Relaxed structures: Pm-3m CsCl(100) on I4/mcm Ba3TiS5(001)

4 cells of CsCl(100) on 1 of Ba3TiS5(001), with [010] along [100]; the film is strained by +3.0% and +3.0% in the plane and −1.6% along its normal. The learned potential PET-MAD placed the film on the substrate, for up to three pairs of terminations. DFT then relaxed up to 6 Å on each side of the interface, with the rest of the substrate held and the rest of the film rigid, and the same atoms of each slab alone.

The interface (18 Ba, 20 Cl, 20 Cs, 30 S and 6 Ti atoms), relaxed in r2SCAN+rVV10:
94
Lattice="8.4275 0 0 0 8.4275 0 0 0 56" pbc="T T F"
S 3.976 4.101 7.324
Ba 3.47 6.873 7.6
Ba 1.348 3.05 7.712
S 2.66 0.915 9.464
S 1.265 5.568 9.505
S 7.304 2.8 9.651
S 5.559 7.115 9.715
Ti 0.041 4.239 10.892
Ba 4.325 4.189 10.915
Ti 4.16 8.4 10.898
Ba 8.389 0.002 11.204
S 5.363 1.309 12.256
S 1.359 3.022 12.258
S 7.19 5.414 12.327
S 2.994 7.146 12.338
S 0 0 14.392
Ba 2.854 1.36 14.392
Ba 7.067 2.854 14.392
S 4.214 4.214 14.392
Ba 1.36 5.574 14.392
Ba 5.574 7.067 14.392
S 5.47 1.257 16.5
S 1.257 2.957 16.5
S 7.171 5.47 16.5
S 2.957 7.171 16.5
Ba 0 0 17.859
Ti 4.214 0 17.859
Ti 0 4.214 17.859
Ba 4.214 4.214 17.859
S 2.957 1.257 19.218
S 7.171 2.957 19.218
S 1.257 5.47 19.218
S 5.47 7.171 19.218
S 0 0 21.326
Ba 5.574 1.36 21.326
Ba 1.36 2.854 21.326
S 4.214 4.214 21.326
Ba 7.067 5.574 21.326
Ba 2.854 7.067 21.326
S 3.008 1.296 23.4
S 7.165 3.027 23.407
S 1.369 5.38 23.475
S 5.369 7.122 23.495
Ba 8.394 0.027 24.521
Ba 4.282 4.142 24.702
Ti 0.037 4.188 24.844
Ti 4.163 0.037 24.863
S 5.533 1.253 26.125
S 7.403 5.666 26.133
S 1.098 2.763 26.219
S 2.65 7.568 26.279
S 4.067 4.276 27.803
Ba 1.47 5.467 28.134
Ba 3.032 1.568 28.353
Cs 5.631 7.053 28.501
Cs 6.944 2.958 28.666
Cl 1.336 7.86 30.145
Cl 1.378 3.39 30.462
Cl 5.187 1.032 30.861
Cl 5.867 5.189 31.238
Cs 3.523 7.248 32.824
Cs 3.614 3.173 32.926
Cs 7.666 7.408 32.864
Cs 7.661 3.06 33.003
Cl 1.39 1.002 34.91
Cl 5.604 1.002 34.91
Cl 1.39 5.215 34.91
Cl 5.604 5.215 34.91
Cs 3.497 3.108 36.923
Cs 7.71 3.108 36.923
Cs 3.497 7.322 36.923
Cs 7.71 7.322 36.923
Cl 1.39 1.002 38.936
Cl 5.604 1.002 38.936
Cl 1.39 5.215 38.936
Cl 5.604 5.215 38.936
Cs 3.497 3.108 40.95
Cs 7.71 3.108 40.95
Cs 3.497 7.322 40.95
Cs 7.71 7.322 40.95
Cl 1.39 1.002 42.963
Cl 5.604 1.002 42.963
Cl 1.39 5.215 42.963
Cl 5.604 5.215 42.963
Cs 3.501 3.104 44.826
Cs 7.715 7.318 44.826
Cs 7.717 3.103 45.194
Cs 3.504 7.316 45.194
Cl 1.392 0.989 47.044
Cl 5.62 0.99 47.04
Cl 1.406 5.203 47.04
Cl 5.606 5.202 47.044
Cs 3.506 3.087 48.651
Cs 7.72 7.301 48.651

The strained slab of Pm-3m CsCl(100) alone (20 Cl and 20 Cs atoms), relaxed in r2SCAN+rVV10:
40
Lattice="8.4275 0 0 0 8.4275 0 0 0 33.6" pbc="T T F"
Cs 7.72 3.093 7.166
Cs 3.505 7.305 7.167
Cl 1.398 0.99 8.7
Cl 5.605 0.994 8.698
Cl 1.391 5.207 8.701
Cl 5.612 5.203 8.7
Cs 3.498 3.105 10.534
Cs 7.71 7.32 10.534
Cs 7.706 3.111 10.935
Cs 3.492 7.324 10.936
Cl 1.382 1.008 12.78
Cl 5.595 1.008 12.78
Cl 1.382 5.221 12.78
Cl 5.595 5.221 12.78
Cs 3.489 3.114 14.793
Cs 7.702 3.114 14.793
Cs 3.489 7.328 14.793
Cs 7.702 7.328 14.793
Cl 1.382 1.008 16.806
Cl 5.595 1.008 16.806
Cl 1.382 5.221 16.806
Cl 5.595 5.221 16.806
Cs 3.489 3.114 18.82
Cs 7.702 3.114 18.82
Cs 3.489 7.328 18.82
Cs 7.702 7.328 18.82
Cl 1.382 1.008 20.833
Cl 5.595 1.008 20.833
Cl 1.382 5.221 20.833
Cl 5.595 5.221 20.833
Cs 3.493 3.11 22.696
Cs 7.707 7.324 22.696
Cs 7.709 3.109 23.064
Cs 3.496 7.322 23.064
Cl 1.384 0.994 24.914
Cl 5.612 0.995 24.91
Cl 1.398 5.209 24.91
Cl 5.598 5.208 24.914
Cs 3.498 3.093 26.521
Cs 7.712 7.307 26.521

The interface (18 Ba, 20 Cl, 20 Cs, 30 S and 6 Ti atoms), relaxed in r2SCAN+rVV10:
94
Lattice="8.4275 0 0 0 8.4275 0 0 0 56" pbc="T T F"
S 3.976 4.101 6.661
Ba 3.47 6.873 6.938
Ba 1.348 3.05 7.049
S 2.66 0.915 8.801
S 1.265 5.568 8.843
S 7.304 2.8 8.988
S 5.559 7.115 9.052
Ti 0.041 4.239 10.229
Ti 4.16 8.4 10.235
Ba 4.325 4.189 10.252
Ba 8.389 0.002 10.541
S 5.363 1.309 11.594
S 1.359 3.022 11.595
S 7.19 5.414 11.665
S 2.994 7.146 11.675
S 0 0 13.729
Ba 2.854 1.36 13.729
Ba 7.067 2.854 13.729
S 4.214 4.214 13.729
Ba 1.36 5.574 13.729
Ba 5.574 7.067 13.729
S 5.47 1.257 15.837
S 1.257 2.957 15.837
S 7.171 5.47 15.837
S 2.957 7.171 15.837
Ba 0 0 17.196
Ti 4.214 0 17.196
Ti 0 4.214 17.196
Ba 4.214 4.214 17.196
S 2.957 1.257 18.556
S 7.171 2.957 18.556
S 1.257 5.47 18.556
S 5.47 7.171 18.556
S 0 0 20.663
Ba 5.574 1.36 20.663
Ba 1.36 2.854 20.663
S 4.214 4.214 20.663
Ba 7.067 5.574 20.663
Ba 2.854 7.067 20.663
S 2.958 1.23 22.736
S 1.274 5.455 22.727
S 7.233 2.986 22.777
S 5.396 7.156 22.784
Ba 4.269 4.185 23.858
Ba 8.396 8.389 23.87
Ti 0.058 4.249 24.196
Ti 4.154 8.421 24.204
S 5.452 1.367 25.401
S 7.273 5.626 25.437
S 1.482 3.077 25.532
S 2.722 7.311 25.569
Ba 3.188 1.446 27.503
Ba 1.08 5.322 27.737
S 2.852 3.644 29.49
Cl 2.201 7.798 29.52
Cl 7.274 4.242 29.657
Cs 4.771 5.896 31.26
Cs 0.757 1.876 31.505
Cs 4.956 1.94 31.601
Cs 0.807 5.816 31.845
Cl 7.036 8.06 33.406
Cl 2.885 8.103 33.552
Cl 2.893 3.83 33.68
Cl 7.034 3.836 33.653
Cs 0.755 1.736 35.599
Cs 4.969 1.736 35.599
Cs 0.755 5.95 35.599
Cs 4.969 5.95 35.599
Cl 2.862 3.843 37.612
Cl 7.076 3.843 37.612
Cl 2.862 8.057 37.612
Cl 7.076 8.057 37.612
Cs 0.755 1.736 39.625
Cs 4.969 1.736 39.625
Cs 0.755 5.95 39.625
Cs 4.969 5.95 39.625
Cl 2.862 3.843 41.639
Cl 7.076 3.843 41.639
Cl 2.862 8.057 41.639
Cl 7.076 8.057 41.639
Cs 0.755 1.736 43.652
Cs 4.969 1.736 43.652
Cs 0.755 5.95 43.652
Cs 4.969 5.95 43.652
Cl 2.859 3.842 45.529
Cl 7.072 8.056 45.529
Cl 7.081 3.843 45.804
Cl 2.867 8.056 45.804
Cs 0.757 1.734 47.695
Cs 4.977 1.742 47.701
Cs 4.971 5.948 47.695
Cs 0.763 5.956 47.701
Cl 2.861 3.842 49.302
Cl 7.074 8.056 49.302

The strained slab of Pm-3m CsCl(100) alone (20 Cl and 20 Cs atoms), relaxed in r2SCAN+rVV10:
40
Lattice="8.4275 0 0 0 8.4275 0 0 0 33.6" pbc="T T F"
Cl 7.083 3.837 7.174
Cl 2.87 8.05 7.174
Cs 0.763 1.73 8.725
Cs 4.977 1.729 8.725
Cs 0.764 5.943 8.725
Cs 4.977 5.944 8.725
Cl 2.87 3.835 10.599
Cl 7.084 8.049 10.599
Cl 7.082 3.835 10.905
Cl 2.868 8.048 10.905
Cs 0.762 1.728 12.776
Cs 4.976 1.728 12.776
Cs 0.762 5.942 12.776
Cs 4.976 5.942 12.776
Cl 2.869 3.835 14.789
Cl 7.082 3.835 14.789
Cl 2.869 8.049 14.789
Cl 7.082 8.049 14.789
Cs 0.762 1.728 16.802
Cs 4.976 1.728 16.802
Cs 0.762 5.942 16.802
Cs 4.976 5.942 16.802
Cl 2.869 3.835 18.816
Cl 7.082 3.835 18.816
Cl 2.869 8.049 18.816
Cl 7.082 8.049 18.816
Cs 0.762 1.728 20.829
Cs 4.976 1.728 20.829
Cs 0.762 5.942 20.829
Cs 4.976 5.942 20.829
Cl 2.865 3.834 22.706
Cl 7.079 8.048 22.706
Cl 7.087 3.835 22.981
Cl 2.873 8.048 22.981
Cs 0.763 1.726 24.872
Cs 4.983 1.734 24.878
Cs 0.769 5.947 24.878
Cs 4.977 5.94 24.872
Cl 2.867 3.834 26.479
Cl 7.081 8.048 26.479
